Relaxed point defects in BaSr3Ti2O8 (Amm2)

Each is one defect in a periodic cell, named by the atoms that it adds and removes. Nearby atoms may have rearranged, and its site needn't be the most stable one. Unless it was free, the lattice is the bulk crystal's, which may come from another functional.

Ti in place of one Sr atom (Ba6O48Sr17Ti13, charge +2), relaxed in r2SCAN:
84
Lattice="-11.0898 0 0 -5.5449 8.3169 -6.3928 -5.5449 -8.3169 -6.3928" pbc="T T T"
Ti -11.134 -0.018 -12.582
Ba -19.318 0.041 -10.935
O -16.624 0.012 -10.785
Ba -13.927 0.009 -10.846
O -11.06 0.175 -10.756
O -16.668 -2.718 -8.373
O -11.011 -2.735 -8.387
O -8.3 -0.016 -8.389
O -16.685 2.706 -8.385
O -11.009 2.752 -8.386
O -8.263 -5.498 -8.312
O -13.82 -5.231 -8.315
O -13.859 0.026 -8.296
O -8.287 5.536 -8.288
Sr -16.621 -5.463 -8.233
Sr -11.054 -5.541 -8.234
Sr -8.316 -2.834 -8.212
Sr -13.844 -2.739 -8.203
Sr -16.574 -0.021 -8.219
Sr -11.145 -0.007 -8.207
Sr -13.883 2.661 -8.192
Sr -8.344 2.825 -8.231
Sr -16.74 5.43 -8.211
Sr -11.027 5.597 -8.209
O -15.053 -7.188 -6.822
Ti -8.312 -0.013 -6.611
O -12.505 4.208 -6.59
O -6.778 -6.888 -6.481
O -12.351 -6.848 -6.456
Ti -13.816 -5.581 -6.493
O -15.237 4.167 -6.488
O -12.446 6.942 -6.451
O -9.628 -6.915 -6.387
Ti -8.317 -5.534 -6.374
O -15.324 -4.227 -6.384
O -12.434 -4.155 -6.375
O -9.691 -4.17 -6.391
O -6.922 -4.119 -6.391
Ti -11.091 -2.802 -6.367
Ti -5.542 -2.798 -6.374
O -15.24 -1.391 -6.377
O -12.436 -1.369 -6.403
O -9.693 1.349 -6.366
O -15.273 1.352 -6.373
O -12.451 1.39 -6.409
Ti -5.567 2.74 -6.383
Ti -11.095 2.771 -6.413
O -6.918 4.143 -6.383
O -9.716 4.175 -6.384
O -9.697 6.899 -6.367
O -9.665 -1.336 -6.331
O -6.938 -1.317 -6.306
Ti -13.866 -0.031 -6.337
O -6.949 1.34 -6.316
Ti -13.875 5.55 -6.316
Ti -8.351 5.52 -6.321
O -6.897 6.957 -6.343
O -15.299 6.926 -6.239
Sr -11.079 -5.59 -4.555
Sr -11.088 -0.028 -4.585
O -13.945 -5.602 -4.462
Sr -5.552 -5.463 -4.492
Ba -13.862 -2.819 -4.468
Sr -5.507 -0.022 -4.49
Ba -13.854 2.746 -4.475
Sr -5.579 5.45 -4.514
Sr -11.081 5.587 -4.534
O -8.242 -5.524 -4.358
O -11.08 -2.79 -4.404
Ba -8.321 -2.736 -4.426
O -5.552 -2.748 -4.36
O -13.812 -0.009 -4.363
Ba -8.334 2.713 -4.411
O -11.125 2.845 -4.431
O -5.524 2.807 -4.4
O -13.81 5.522 -4.422
O -8.277 5.533 -4.357
O -8.557 0.084 -3.461
O -10.917 -0.328 -2.101
O -5.289 -0.003 -1.996
O -8.621 -2.23 -1.915
Ti -9.096 -0.375 -1.811
Sr -2.742 -0.029 -1.797
Ti -5.562 0.001 -0.108

La in place of one Ti atom (Ba6LaO48Sr18Ti11, charge -1), relaxed in r2SCAN:
84
Lattice="-11.0898 0 0 -5.5449 8.3169 -6.3928 -5.5449 -8.3169 -6.3928" pbc="T T T"
Ti -16.607 0.013 -12.744
Ba -19.378 0.008 -10.855
O -16.61 0.012 -10.759
Ba -13.843 0.016 -10.834
O -11.028 0.316 -10.463
O -16.715 -2.771 -8.398
O -11.109 -2.737 -8.376
O -16.701 2.761 -8.416
O -11.104 2.827 -8.351
O -8.418 -5.348 -8.33
O -13.543 -5.228 -8.348
O -13.882 -0.014 -8.315
O -8.244 -0.012 -8.31
O -13.598 5.348 -8.32
O -8.339 5.477 -8.262
Sr -11.06 -5.501 -8.199
Sr -16.745 -5.368 -8.237
Sr -13.849 -2.734 -8.203
Sr -8.341 -2.738 -8.193
Sr -16.644 -0.016 -8.206
Sr -8.347 2.744 -8.197
Sr -13.831 2.759 -8.202
Sr -16.722 5.504 -8.23
Sr -11.05 5.509 -8.177
Sr -11.091 0.008 -8.133
O -15.057 -6.77 -6.928
O -15 6.82 -6.656
O -7.077 -6.737 -6.536
Ti -13.828 -5.48 -6.455
La -16.609 -8.3 -6.4
O -12.434 -6.921 -6.392
O -9.748 -6.883 -6.393
Ti -8.378 -5.462 -6.35
O -15.264 -4.136 -6.425
O -9.753 -4.102 -6.37
Ti -11.104 -2.752 -6.355
Ti -5.553 -2.75 -6.356
O -15.282 -1.377 -6.421
O -12.483 -1.359 -6.351
O -9.703 -1.355 -6.385
O -6.909 -1.371 -6.359
Ti -13.887 0.007 -6.375
Ti -8.307 -0.007 -6.363
O -6.889 1.329 -6.376
O -15.272 1.375 -6.448
O -12.472 1.354 -6.385
O -9.691 1.366 -6.41
Ti -16.658 2.751 -6.427
O -6.98 4.03 -6.369
O -15.26 4.137 -6.433
Ti -13.803 5.469 -6.383
O -12.357 6.875 -6.356
O -9.654 6.955 -6.397
O -12.419 -4.12 -6.287
O -6.947 -4.106 -6.34
Ti -11.083 2.754 -6.348
O -12.419 4.106 -6.273
O -9.748 4.118 -6.345
Ti -8.359 5.495 -6.305
O -6.89 6.577 -6.128
Sr -11.104 -0.019 -4.555
Sr -11.101 -5.528 -4.53
Sr -5.535 0.016 -4.549
Ba -13.872 2.746 -4.458
Sr -5.509 5.338 -4.463
Sr -11.076 5.542 -4.506
O -13.949 -5.568 -4.412
Sr -5.548 -5.458 -4.44
Ba -13.856 -2.751 -4.434
O -11.067 -2.771 -4.358
O -5.516 -2.765 -4.365
Ba -8.327 -2.748 -4.429
O -14.015 0.015 -4.395
Ba -8.317 2.736 -4.42
O -5.519 2.763 -4.377
O -13.933 5.549 -4.367
O -8.379 -5.525 -4.346
O -8.295 -0.002 -4.341
O -11.077 2.699 -4.336
O -8.502 5.493 -4.294
O -11.527 -0.316 -2.288
O -5.537 -0.009 -2.013
Sr -2.86 0.008 -1.878
Sr -8.084 -0.069 -1.846
